Relaxed structures: amorphous SiO2/HfO2 with an oxide layer of 75% Mo and 25% Lu

Each slab has the added oxide between SiO2 below and HfO2 above. Learned potentials melted, quenched and relaxed it. DFT then relaxed only its middle, for up to 12 steps.

A slab (Hf24Lu2Mo6O117Si24), relaxed in r2SCAN:
173
Lattice="10.5 0 0 0 10.5 0 0 0 30" pbc="T T F"
O 3.533 9.895 5.017
O 1.272 0.677 5.106
O 3.287 2.171 5.073
O 3.229 7.18 5.366
O 9.991 2.781 5.46
Si 2.821 0.724 5.62
O 2.45 4.68 5.583
O 9.232 0.253 5.809
O 5.011 3.895 5.76
Si 0.002 1.269 5.867
O 7.404 2.807 5.916
Si 3.462 3.5 5.979
Si 3.416 8.642 6.047
Si 2.376 6.126 6.278
Si 8.826 3.444 6.388
O 0.836 6.633 6.44
O 8.62 5.064 6.486
Si 6.089 3.212 6.764
O 1.993 8.897 6.843
O 7.237 9.408 6.934
O 4.726 8.61 6.981
Si 8.752 9.887 7.108
O 3.221 0.674 7.226
O 6.768 6.92 7.18
O 9.786 8.64 7.281
O 0.48 1.343 7.426
Si 0.744 7.982 7.37
O 5.498 1.942 7.586
O 3.233 3.182 7.579
Si 7.53 5.58 7.602
Si 6.188 8.374 7.598
O 6.457 4.384 7.815
O 3.021 6.167 7.792
O 9.069 2.975 7.929
Si 3.953 1.817 8.128
O 8.807 0.345 8.428
Si 9.789 1.639 8.487
O 1.126 7.599 8.904
O 8.274 5.719 9.075
Si 2.585 6.929 9.172
O 6.163 8.473 9.2
O 3.528 1.457 9.621
O 3.629 8.058 9.681
O 10.299 1.787 10.021
O 7.753 3.382 10.309
O 2.488 5.777 10.263
Si 5.005 8.623 10.322
Si 7.874 5.019 10.479
O 4.985 10.171 10.726
O 5.457 2.415 10.8
Si 4.447 1.156 10.915
O 6.421 5.592 10.925
Si 6.896 2.595 11.44
O 2.786 3.535 11.479
Si 10.383 1.613 11.621
Si 2.801 5.12 11.674
O 5.385 7.842 11.673
O 8.852 5.191 11.793
O 7.235 1.039 11.865
O 9.771 0.16 12.138
Si 5.625 6.316 12.132
O 1.341 1.539 12.219
O 4.189 5.605 12.321
O 3.809 1.292 12.384
O 9.588 2.768 12.421
Si 2.639 2.381 12.605
O 1.584 8.403 12.572
O 1.61 5.548 12.694
O 7.117 3.457 12.797
Si 8.673 4.026 12.953
Mo 8.255 0.243 13.188
O 6.396 6.258 13.545
Mo 1.367 7.125 13.65
O 7.676 9.221 13.58
O 2.649 3.09 14.021
O 10.233 7.111 14.216
O 8.876 4.343 14.499
O 8.355 1.252 14.601
O 2.581 7.308 15.006
Mo 6.398 6.239 15.438
Si 2.033 3.456 15.485
O 0.247 10.067 15.538
O 0.724 2.426 15.601
O 1.358 4.911 15.567
O 5.766 2.088 15.683
Lu 9.784 5.694 16.006
O 7.917 6.909 16.018
O 5.105 7.141 16.04
O 6.243 4.597 16.064
Lu 7.81 2.883 16.229
O 3.264 3.077 16.472
Mo 0.227 0.926 16.561
Mo 2.361 6.804 16.878
O 0.626 7.07 16.985
Mo 4.922 2.381 17.196
O 9.075 1.258 17.294
O 8.775 4.445 17.373
O 3.12 5.336 17.478
O 4.231 0.884 17.62
O 3.102 8.177 17.616
O 1.508 0.859 17.695
O 6.686 2.41 18.044
O 4.481 3.201 19.042
O 7.157 6.498 19.22
O 7.13 9.832 19.232
O 1.934 2.93 19.348
O 1.853 6.469 19.281
O 9.642 6.502 19.282
O 9.623 9.841 19.273
Hf 8.398 1.019 19.444
Hf 8.47 4.833 19.384
Hf 2.875 0.991 19.546
O 9.376 2.887 19.474
O 4.364 6.43 19.477
O 1.853 9.77 19.452
O 4.304 9.845 19.508
Hf 3.019 4.728 19.591
Hf 8.278 8.167 19.676
Hf 3.088 8.141 19.797
O 6.834 4.452 20.61
O 6.803 1.321 20.727
Hf 0.428 2.93 20.814
Hf 5.557 2.913 20.816
Hf 0.462 6.421 20.848
Hf 5.78 6.369 20.796
Hf 5.75 9.925 20.798
Hf 0.415 9.856 20.87
O 1.49 1.145 21.042
O 1.565 4.688 21.061
O 6.861 8.159 21.108
O 9.479 1.038 21.242
O 4.227 1.272 21.189
O 9.546 4.742 21.23
O 1.592 8.103 21.232
O 4.294 4.596 21.275
O 9.532 8.156 21.295
O 4.391 8.138 21.355
O 5.439 2.905 22.939
O 5.44 6.406 22.935
O 5.438 9.907 22.939
O 0.192 2.899 22.956
O 0.191 6.401 22.956
O 0.19 9.898 22.953
O 2.914 2.905 23.137
O 8.165 2.907 23.144
O 2.911 6.404 23.133
O 8.167 6.409 23.145
O 2.911 9.902 23.134
O 8.164 9.911 23.146
Hf 4.031 1.154 23.42
Hf 9.282 1.157 23.44
Hf 4.03 4.656 23.42
Hf 9.282 4.657 23.44
Hf 4.03 8.154 23.418
Hf 9.282 8.16 23.438
Hf 1.451 2.901 24.535
Hf 6.692 2.908 24.527
Hf 1.45 6.402 24.535
Hf 6.692 6.409 24.524
Hf 1.449 9.9 24.533
Hf 6.69 9.91 24.527
O 0.159 1.151 24.908
O 5.401 1.161 24.896
O 0.154 4.65 24.913
O 5.399 4.662 24.894
O 0.155 8.158 24.912
O 5.399 8.159 24.892
O 2.601 1.151 24.952
O 7.842 1.161 24.962
O 2.597 4.655 24.952
O 7.839 4.659 24.957
O 2.599 8.149 24.952
O 7.839 8.16 24.958

A slab (Hf24Lu2Mo6O117Si24), relaxed in r2SCAN:
173
Lattice="10.5 0 0 0 10.5 0 0 0 30" pbc="T T F"
O 6.418 1.572 5.101
O 6.151 4.342 5.127
O 4.098 6.416 5.102
O 1.29 6.825 5.147
O 9.166 7.465 5.247
O 8.534 3.008 5.274
O 7.341 9.453 5.408
O 0.769 2.7 5.673
Si 6.956 3.012 5.671
O 10.021 4.987 5.736
Si 5.498 5.743 5.735
O 6.619 6.899 5.678
O 4.811 10.078 5.666
Si 2.75 7.057 5.841
Si 6.309 0.128 5.861
Si 10.364 6.546 5.877
Si 7.791 7.989 5.961
O 2.642 0.963 6.131
Si 9.867 3.431 6.082
O 2.774 8.665 6.072
Si 3.431 10.082 6.495
Si 2.055 2.389 6.629
O 3.116 3.634 6.65
O 5.06 5.32 7.241
O 2.64 6.227 7.235
O 6.863 2.955 7.304
O 6.517 0.387 7.446
O 10.346 6.828 7.488
Si 3.524 4.917 7.594
O 8.091 8.083 7.569
O 9.66 3.035 7.656
O 3.594 10.123 8.102
O 1.585 2.335 8.188
Si 6.589 1.735 8.331
Si 9.029 7.041 8.408
O 8.13 5.674 8.582
Si 0.232 2.872 8.896
O 5.196 1.872 9.138
O 3.504 4.534 9.135
O 7.744 1.644 9.426
O 1.462 9.424 9.614
Si 3.087 9.7 9.582
O 9.707 7.661 9.732
O 0.571 4.195 9.788
O 9.362 10.086 9.753
Si 7.124 5.733 9.926
O 6.132 7.043 9.859
O 6.109 4.467 10.05
O 3.773 8.291 9.986
O 10.227 1.885 10.064
Si 0.005 9.052 10.176
Si 8.897 1.018 10.325
Si 4.496 4.481 10.413
O 3.5 0.445 10.553
Si 4.626 1.623 10.643
Si 4.814 7.35 10.789
O 4.122 3.088 11.156
O 4.212 5.881 11.194
O 8.119 5.901 11.205
Si 0.356 4.416 11.385
O 5.799 1.166 11.646
O 0.201 6.024 11.565
O 10.492 8.699 11.767
O 8.388 0.867 11.853
O 7.809 8.304 11.944
O 9.537 3.679 12.047
Mo 9.33 7.219 12.013
O 5.192 8.143 12.13
O 1.322 3.971 12.621
Si 6.99 0.828 12.675
Si 6.535 8.377 13
O 1.259 0.309 13.285
O 6.591 9.946 13.427
O 9.349 7.04 13.706
Mo 10.244 3.656 13.848
O 7.074 1.775 13.998
O 6.693 7.384 14.206
O 10.086 2.051 14.407
O 8.938 4.615 14.473
O 4.408 1.758 14.738
Mo 1.144 0.281 14.954
O 1.012 4.272 15.255
Mo 5.889 1.404 15.439
O 2.267 9.459 15.407
Lu 7.985 6.466 15.543
O 10.031 10.159 15.503
O 1.928 1.798 15.744
Si 2.08 3.37 16.164
O 3.505 4.087 16.226
O 5.598 10.368 16.341
O 6.285 5.39 16.447
O 4.338 7.58 16.364
O 6.327 2.692 16.559
O 9.948 7.344 16.561
O 7.559 8.211 16.891
O 8.702 4.591 16.969
Lu 0.349 5.536 17.201
Hf 4.371 5.639 17.212
Hf 2.528 8.446 17.206
Hf 9.374 9.141 17.189
O 2.304 6.487 17.517
Hf 5.675 8.515 17.514
O 1.386 3.567 17.618
O 7.789 0.415 17.667
Mo 7.16 4.185 17.812
O 0.96 9.616 17.804
O 3.84 9.166 18.468
O 5.362 4.427 18.61
O 5.321 6.869 18.681
O 7.586 2.741 18.922
O 5.204 1.635 18.989
O 7.625 5.448 19.044
Mo 6.737 0.733 19.054
O 10.465 5.237 19.215
O 9.395 9.29 19.175
O 6.221 9.486 19.336
O 10.161 1.939 19.42
Hf 1.104 3.428 19.636
Hf 0.823 0.059 19.717
O 2.204 1.553 19.911
O 2.817 3.965 20.317
Hf 5.934 5.747 20.395
O 2.118 9.284 20.483
O 7.616 0.698 20.656
Hf 3.99 2.4 20.713
Hf 9.161 5.661 20.734
Hf 4.032 9.138 20.669
Hf 8.785 2.433 20.834
O 7.579 7.113 20.82
Hf 8.653 8.844 20.946
O 7.825 4.168 21.083
O 4.734 0.415 21.249
O 5.218 3.93 21.247
O 4.935 7.379 21.22
O 10.073 7.475 21.248
O 10.125 0.165 21.317
O 10.348 3.829 21.282
O 3.773 2.157 22.909
O 9.023 2.157 22.912
O 3.773 5.659 22.909
O 9.023 5.658 22.911
O 3.773 9.157 22.908
O 9.023 9.155 22.91
O 1.05 2.154 23.111
O 6.302 2.156 23.107
O 1.051 5.654 23.109
O 6.302 5.655 23.106
O 1.051 9.155 23.108
O 6.301 9.157 23.105
Hf 5.19 0.407 23.393
Hf 10.44 0.402 23.396
Hf 5.19 3.907 23.392
Hf 10.438 3.903 23.397
Hf 5.189 7.406 23.391
Hf 10.438 7.404 23.396
Hf 2.526 2.154 24.496
Hf 7.775 2.155 24.496
Hf 2.526 5.653 24.496
Hf 7.776 5.655 24.496
Hf 2.527 9.153 24.495
Hf 7.774 9.155 24.495
O 1.381 0.403 24.921
O 3.823 0.406 24.865
O 6.63 0.407 24.918
O 9.072 0.404 24.868
O 1.381 3.904 24.924
O 3.821 3.906 24.864
O 6.63 3.907 24.919
O 9.071 3.907 24.87
O 1.382 7.404 24.921
O 3.823 7.406 24.867
O 6.631 7.406 24.918
O 9.072 7.406 24.87

A slab (Hf24Lu2Mo6O117Si24), relaxed in r2SCAN:
173
Lattice="10.5 0 0 0 10.5 0 0 0 30" pbc="T T F"
O 2.559 4.74 5.039
O 5.259 4.156 5.109
O 4.433 6.752 5.053
O 10.474 4.151 5.376
Si 4.066 5.213 5.487
O 2.59 8.597 5.486
O 5.133 9.379 5.549
O 5.955 1.586 5.594
O 7.864 3.404 5.787
O 10.284 9.016 5.764
Si 4.122 8.143 5.892
Si 6.244 3.152 5.973
Si 1.242 4.993 5.991
O 0.971 6.608 6.022
O 7.634 10.082 6.05
Si 6.064 0.06 6.207
Si 1.165 8.214 6.194
Si 9.262 3.897 6.451
Si 8.955 9.348 6.69
O 3.843 5.244 7.086
O 9.126 5.378 7.093
O 8.441 7.936 7.263
O 5.896 3.523 7.519
O 1.379 4.453 7.543
O 4.256 7.725 7.49
O 5.434 0.229 7.707
O 9.848 2.943 7.666
O 1.408 8.662 7.727
O 6.817 6.023 7.867
Si 8.358 6.497 7.943
O 9.446 10.3 7.904
Si 3.867 6.323 8.28
Si 0.545 3.571 8.64
Si 6.134 4.733 8.581
O 7.578 1.573 8.665
O 2.458 6.588 9.029
Si 6.239 0.679 9.064
Si 1.851 8.094 9.123
Si 8.594 0.36 9.163
O 4.856 5.494 9.29
O 1.498 2.473 9.375
O 8.874 6.531 9.483
O 7.115 4.078 9.643
O 7.245 9.965 9.622
O 10.365 4.436 9.847
O 3.007 8.96 9.829
O 0.496 8.229 9.982
O 5.291 1.383 10.183
O 9.601 0.645 10.395
Si 9.518 5.579 10.638
Si 1.881 2.04 10.91
O 2.18 0.471 11.175
Si 7.369 3.785 11.199
O 3.3 2.764 11.318
Si 2.805 9.498 11.333
Si 4.838 2.241 11.521
O 8.281 2.506 11.469
O 8.324 5.034 11.621
Si 0.377 7.96 11.564
Si 9.58 1.589 11.743
O 0.004 6.39 11.661
O 0.537 2.351 11.791
O 5.877 3.475 11.801
O 4.269 9.43 11.982
O 1.781 8.52 12.177
O 9.658 8.834 12.176
O 4.899 1.287 12.843
O 6.724 9.922 12.954
Si 5.131 10.208 13.098
O 9.297 0.876 13.153
Mo 8.346 9.126 13.452
O 7.902 7.55 13.766
O 3.935 6.93 14.529
O 4.609 9.663 14.522
O 1.413 0.569 14.552
O 8.963 9.654 14.988
Lu 9.702 1.198 15.233
Si 3.99 8.331 15.239
O 8.481 3.087 15.518
O 2.441 8.788 15.662
O 6.335 6.444 15.926
O 0.817 2.505 16.011
Lu 4.272 5.45 16.035
Mo 1.932 10.464 16.082
O 3.386 3.476 16.158
O 10.39 7.372 16.241
O 5.987 1.808 16.259
O 2.051 5.484 16.586
O 4.664 8.22 16.707
O 3.266 0.833 16.81
Mo 7.451 2.683 16.877
O 7.434 8.941 16.92
O 0.375 10.471 16.997
Mo 1.654 3.634 17.065
O 8.299 1.032 17.174
O 5.908 3.982 17.276
Mo 6.389 7.578 17.259
Mo 0.55 6.517 17.537
O 0.174 4.548 17.607
Hf 4.529 2.435 17.689
O 4.368 5.862 18.115
O 1.874 7.468 18.349
O 2.618 3.013 18.495
O 7.986 3.314 18.517
O 7.182 6.465 18.451
Hf 7.264 10.262 18.662
O 5.606 1.016 18.777
O 9.815 6.627 18.814
O 5.84 8.696 18.895
Hf 0.001 0.323 19.107
O 0.372 2.257 19.079
Hf 6 4.96 19.289
O 8.923 9.22 19.271
O 1.906 10.22 19.358
O 4.964 3.246 19.593
Hf 3.182 6.541 19.642
O 8.617 1.034 19.83
O 2.236 5.024 20.212
O 5.1 6.465 20.369
Hf 8.69 2.982 20.536
Hf 1.485 3.212 20.541
O 10.088 4.579 20.63
O 7.493 4.793 20.628
Hf 8.994 6.212 20.684
Hf 5.196 1.491 20.788
Hf 5.421 8.498 20.834
O 6.749 10.157 20.793
O 4.181 10.21 20.927
O 0.128 10.225 21.104
O 3.204 7.973 21.189
Hf 2.198 9.875 21.232
O 3.189 2.164 21.302
Hf 8.742 9.546 21.287
O 6.936 2.3 21.427
O 7.294 7.744 21.384
O 10.1 7.694 21.434
O 10.431 2.321 21.51
O 1.707 0.813 23.035
O 5.206 0.813 23.035
O 8.709 0.813 23.036
O 1.706 6.064 23.034
O 5.207 6.064 23.034
O 8.708 6.064 23.033
O 1.707 3.338 23.227
O 5.207 3.339 23.23
O 8.704 3.339 23.227
O 1.706 8.59 23.226
O 5.207 8.59 23.229
O 8.706 8.589 23.227
Hf 3.456 2.224 23.518
Hf 6.956 2.224 23.518
Hf 10.455 2.224 23.517
Hf 3.456 7.475 23.516
Hf 6.956 7.475 23.517
Hf 10.456 7.474 23.516
Hf 1.707 4.81 24.617
Hf 5.207 4.811 24.617
Hf 8.706 4.811 24.617
Hf 1.707 10.06 24.618
Hf 5.207 10.06 24.619
Hf 8.708 10.06 24.619
O 3.456 0.854 24.993
O 6.956 0.853 24.992
O 10.457 0.854 24.992
O 3.457 3.663 25.043
O 6.956 3.662 25.045
O 10.456 3.663 25.04
O 3.455 6.104 24.99
O 6.958 6.104 24.99
O 10.455 6.104 24.99
O 3.456 8.912 25.042
O 6.957 8.912 25.044
O 10.457 8.912 25.042

A slab (Hf24Lu2Mo6O117Si24), relaxed in r2SCAN:
173
Lattice="10.5 0 0 0 10.5 0 0 0 30" pbc="T T F"
O 8.712 0.802 5.083
O 3.571 0.845 5.25
O 0.924 1.578 5.197
O 3.072 6.178 5.238
O 9.361 3.34 5.325
O 2.744 3.464 5.338
O 8.337 8.736 5.524
O 6.132 10.405 5.481
O 0.664 5.128 5.646
Si 9.87 1.815 5.662
O 8.807 6.131 5.734
O 4.128 8.732 5.708
Si 2.43 1.911 5.766
Si 7.721 10.218 5.826
Si 2.249 4.91 5.887
Si 4.583 10.281 6.008
Si 9.651 4.77 6.068
Si 3.612 7.319 6.295
Si 8.448 7.494 6.564
O 4.711 6.505 7.173
O 9.931 1.533 7.266
O 7.008 7.413 7.258
O 2.352 7.602 7.304
O 2.51 1.845 7.394
O 7.852 10.403 7.439
O 2.392 4.998 7.512
O 4.439 0.126 7.61
O 9.295 4.494 7.641
O 9.434 7.773 7.842
O 7.606 2.42 7.935
O 6.715 4.896 8.023
Si 6.062 6.389 8.033
Si 8.604 1.15 8.12
Si 2.115 6.365 8.343
Si 3.667 1.329 8.412
Si 7.96 3.932 8.393
O 4.771 2.489 8.788
O 0.687 6.449 9.087
Si 9.928 7.43 9.315
O 9.017 0.763 9.622
O 3.12 6.608 9.604
O 5.774 6.772 9.58
O 2.819 0.756 9.673
O 8.436 3.916 9.925
O 10.161 8.833 10.072
O 8.825 6.515 10.156
O 7.554 9.082 10.175
O 4.47 4.604 10.319
Si 4.858 3.059 10.361
Si 4.431 6.215 10.439
Si 8.906 9.868 10.459
Si 8.853 5.091 10.932
O 1.289 2.605 10.983
Si 2.471 1.482 11.079
O 6.278 2.953 11.157
O 3.847 2.289 11.37
Lu 6.85 7.708 11.543
O 10.274 4.756 11.587
O 4.79 6.806 11.86
O 7.585 5.136 11.992
O 9.116 10.234 12.038
Si 0.865 3.682 12.119
O 2.082 0.44 12.225
Si 6.694 3.812 12.477
O 6.371 9.645 12.61
O 8.629 7.679 12.688
O 2.13 4.399 12.768
O 0.556 8.904 13.059
Si 9.432 8.999 13.074
O 0.051 2.804 13.273
O 7.759 2.904 13.375
O 5.48 4.231 13.409
Si 1.799 9.857 13.383
O 3.091 8.89 13.498
O 4.683 0.931 13.967
Hf 3.633 4.713 14.018
Mo 5.786 10.169 14.169
Mo 9.219 3.233 14.473
O 9.043 9.347 14.619
O 10.158 4.903 14.661
O 3.557 6.518 14.715
O 1.585 0.134 14.835
Si 3.659 8.089 14.797
O 5.247 8.535 14.854
O 7.035 0.118 15.402
O 0.829 7.306 15.444
O 9.433 2.021 15.593
O 3.203 3.779 15.597
O 8.041 4.296 15.728
Mo 10.162 6.231 15.975
O 3.018 8.803 16.082
O 8.707 7.307 16.312
Mo 8.17 9.216 16.298
Mo 2.246 10.478 16.594
O 5.693 2.726 16.663
O 3.795 0.75 16.75
Mo 6.769 4.033 17.021
O 5.817 5.463 17.219
O 9.272 10.039 17.238
O 1.491 1.573 17.404
Lu 3.478 2.872 17.412
O 0.299 5.477 17.409
O 6.813 8.925 17.426
O 1.586 9.538 17.953
O 7.426 3.912 18.677
O 2.061 3.69 19.03
O 4.661 3.803 19.116
O 4.824 10.291 19.169
Hf 0.746 1.98 19.345
O 10.021 3.592 19.302
O 1.965 7.037 19.337
O 7.23 6.974 19.312
O 4.716 7.056 19.314
O 9.984 7.141 19.316
Hf 5.982 8.695 19.392
O 10.326 0.138 19.48
Hf 0.824 5.351 19.59
Hf 5.981 5.391 19.605
Hf 0.789 8.721 19.648
O 2.438 1.594 20.34
O 7.627 9.132 20.513
O 7.73 1.78 20.578
Hf 3.506 3.523 20.737
Hf 3.827 0.131 20.812
Hf 8.668 3.501 20.815
Hf 3.382 7.088 20.819
Hf 8.643 7.07 20.772
O 2.391 9.034 20.815
Hf 8.849 0.198 20.882
O 2.308 5.246 21.027
O 7.514 5.177 20.981
O 10.067 5.396 21.235
O 4.742 1.893 21.344
O 10.209 1.942 21.302
O 4.813 5.322 21.268
O 4.921 8.767 21.29
O 10.059 8.784 21.324
O 3.676 0.097 22.943
O 8.929 0.091 22.942
O 3.677 3.584 22.934
O 8.931 3.603 22.934
O 3.682 7.074 22.94
O 8.934 7.102 22.932
O 0.955 0.093 23.148
O 6.201 0.095 23.137
O 0.954 3.596 23.136
O 6.206 3.593 23.122
O 0.961 7.096 23.132
O 6.207 7.09 23.123
Hf 5.085 1.845 23.424
Hf 10.342 1.846 23.426
Hf 5.086 5.34 23.418
Hf 10.342 5.348 23.419
Hf 5.093 8.839 23.421
Hf 10.342 8.843 23.431
Hf 2.426 0.091 24.531
Hf 7.673 0.095 24.522
Hf 2.426 3.592 24.523
Hf 7.67 3.598 24.514
Hf 2.425 7.088 24.525
Hf 7.675 7.093 24.514
O 3.716 1.845 24.9
O 6.523 1.851 24.947
O 8.962 1.852 24.888
O 3.715 5.331 24.894
O 6.521 5.344 24.943
O 8.962 5.352 24.885
O 3.717 8.835 24.888
O 6.526 8.841 24.946
O 8.965 8.844 24.898
O 1.275 1.846 24.956
O 1.272 5.346 24.952
O 1.277 8.838 24.962

A slab (Hf24Lu2Mo6O117Si24), relaxed in r2SCAN:
173
Lattice="10.5 0 0 0 10.5 0 0 0 30" pbc="T T F"
O 4.519 5.859 5.028
O 4.384 8.617 5.13
O 6.736 7.377 5.167
O 4.951 3.143 5.362
O 8.844 5.83 5.505
O 5.227 0.574 5.564
Si 5.155 7.275 5.551
O 8.979 3.137 5.704
O 2.621 10.382 5.817
O 0.638 4.596 5.961
Si 4.517 4.554 6.019
Si 4.161 9.939 6.036
Si 8.043 7.101 6.102
O 8.569 0.456 6.21
Si 9.541 4.578 6.221
O 9.036 8.365 6.164
O 1.422 2.11 6.272
Si 5.426 1.963 6.379
Si 8.461 1.982 6.726
O 3.075 4.313 6.712
Si 1.624 3.633 6.826
Si 1.598 0.597 6.852
O 6.899 2.22 6.945
Si 9.264 9.726 7
O 0.322 10.137 7.045
O 5.689 4.797 7.126
O 5.017 7.252 7.177
O 7.51 6.721 7.599
O 4.508 1.939 7.733
O 4.37 9.854 7.676
O 9.303 4.631 7.854
Si 6.006 6.187 7.898
O 9.339 2.092 8.107
O 2.257 0.732 8.331
O 1.1 3.578 8.379
Si 3.866 0.668 8.517
O 8.564 9.489 8.467
Si 10.008 3.449 8.739
O 5.74 6.031 9.453
O 4.149 0.686 10.11
Si 8.625 9.266 10.068
O 9.808 3.662 10.291
O 7.232 8.514 10.445
O 1.537 5.285 10.587
O 9.845 8.335 10.653
Si 4.989 6.142 10.849
O 3.587 7.026 10.779
O 8.665 0.161 10.923
O 6.697 4.118 11.174
Si 0.192 4.64 11.237
O 4.151 4.822 11.414
Si 2.785 5.772 11.486
Si 3.858 0.955 11.688
O 9.755 5.85 11.678
O 2.524 1.823 11.982
O 5.965 6.766 11.963
Si 9.798 7.424 12.022
Si 6.948 8.024 11.965
O 5.143 1.839 12.253
Si 9.008 0.826 12.359
O 0.066 1.148 12.438
O 0.663 3.708 12.421
Mo 6.493 3.088 12.487
O 3.832 10.045 12.486
O 8.093 2.171 12.556
O 8.35 7.678 12.693
Si 1.193 2.248 12.831
O 6.363 9.272 12.811
O 2.36 6.001 13.015
O 0.494 7.765 13.039
O 8.584 10.404 13.636
O 6.302 4.021 13.92
Si 1.679 7.135 13.98
Si 3.676 9.634 14.061
O 2.882 8.219 14.238
O 1.361 2.465 14.39
Mo 7.079 9.712 14.517
O 3.019 0.388 14.773
O 3.892 3.692 14.889
O 5.05 9.289 14.928
O 5.629 6.435 15.197
O 0.74 9.43 15.214
O 1.23 6.434 15.357
O 7.69 8.425 15.366
O 6.785 0.598 15.65
Mo 4.926 4.907 15.736
Hf 2.682 2.115 15.765
O 4.436 1.434 16.691
O 3.641 5.899 16.654
Lu 4.601 7.912 16.68
O 1.234 1.107 16.819
Mo 1.083 9.822 16.811
O 5.945 4.209 16.948
Hf 1.582 5.242 16.992
O 2.532 3.552 17.251
O 2.75 8.992 17.295
Mo 5.777 0.594 17.405
O 6.219 9.246 17.432
O 10.106 9.169 17.548
O 10.339 4.302 17.625
O 6.756 1.742 18.198
O 1.822 5.59 18.873
O 8.94 2.266 19.046
O 4.801 10.486 18.99
O 4.691 7.869 19.091
O 4.595 5.134 19.158
O 1.238 10.427 19.2
O 4.51 2.567 19.309
Mo 9.872 3.735 19.277
Lu 6.288 3.851 19.26
O 8.279 4.76 19.25
O 8.21 7.686 19.335
O 8.217 10.207 19.332
O 1.223 7.97 19.409
O 1.129 2.908 19.478
Hf 2.918 9.127 19.54
Hf 3.011 3.882 19.57
Hf 6.571 9.001 19.599
Hf 9.942 9.09 19.646
O 10.188 5.179 20.613
Hf 8.254 6.278 20.746
Hf 4.726 6.417 20.716
Hf 4.736 1.241 20.794
Hf 8.223 1.16 20.794
Hf 1.194 1.268 20.781
Hf 1.315 6.473 20.751
O 3.039 0.058 20.941
O 6.46 5.326 20.893
O 6.397 10.489 20.991
O 10.008 0.03 21.085
O 6.57 2.518 21.098
O 2.963 5.258 21.106
O 9.968 7.692 21.23
O 3.042 7.829 21.166
O 6.411 7.787 21.208
O 2.94 2.556 21.257
O 9.889 2.568 21.251
O 1.235 1.388 22.895
O 4.727 1.385 22.896
O 8.222 1.385 22.896
O 1.231 6.644 22.87
O 4.724 6.639 22.874
O 8.223 6.64 22.871
O 1.231 3.914 23.08
O 4.727 3.912 23.09
O 8.227 3.911 23.085
O 1.233 9.171 23.068
O 4.736 9.169 23.071
O 8.231 9.169 23.069
Hf 2.983 8.052 23.35
Hf 9.982 8.054 23.348
Hf 2.978 2.796 23.382
Hf 6.476 2.798 23.383
Hf 9.979 2.799 23.377
Hf 6.481 8.051 23.352
Hf 1.234 0.13 24.472
Hf 4.734 0.13 24.475
Hf 8.232 0.13 24.474
Hf 1.23 5.392 24.459
Hf 4.727 5.392 24.466
Hf 8.228 5.392 24.461
O 9.981 1.425 24.847
O 2.976 6.684 24.827
O 6.476 6.684 24.828
O 9.978 6.684 24.82
O 2.98 1.424 24.856
O 6.476 1.426 24.857
O 2.975 4.242 24.902
O 6.479 4.244 24.9
O 9.981 4.244 24.895
O 2.985 9.48 24.886
O 6.485 9.481 24.891
O 9.983 9.482 24.886
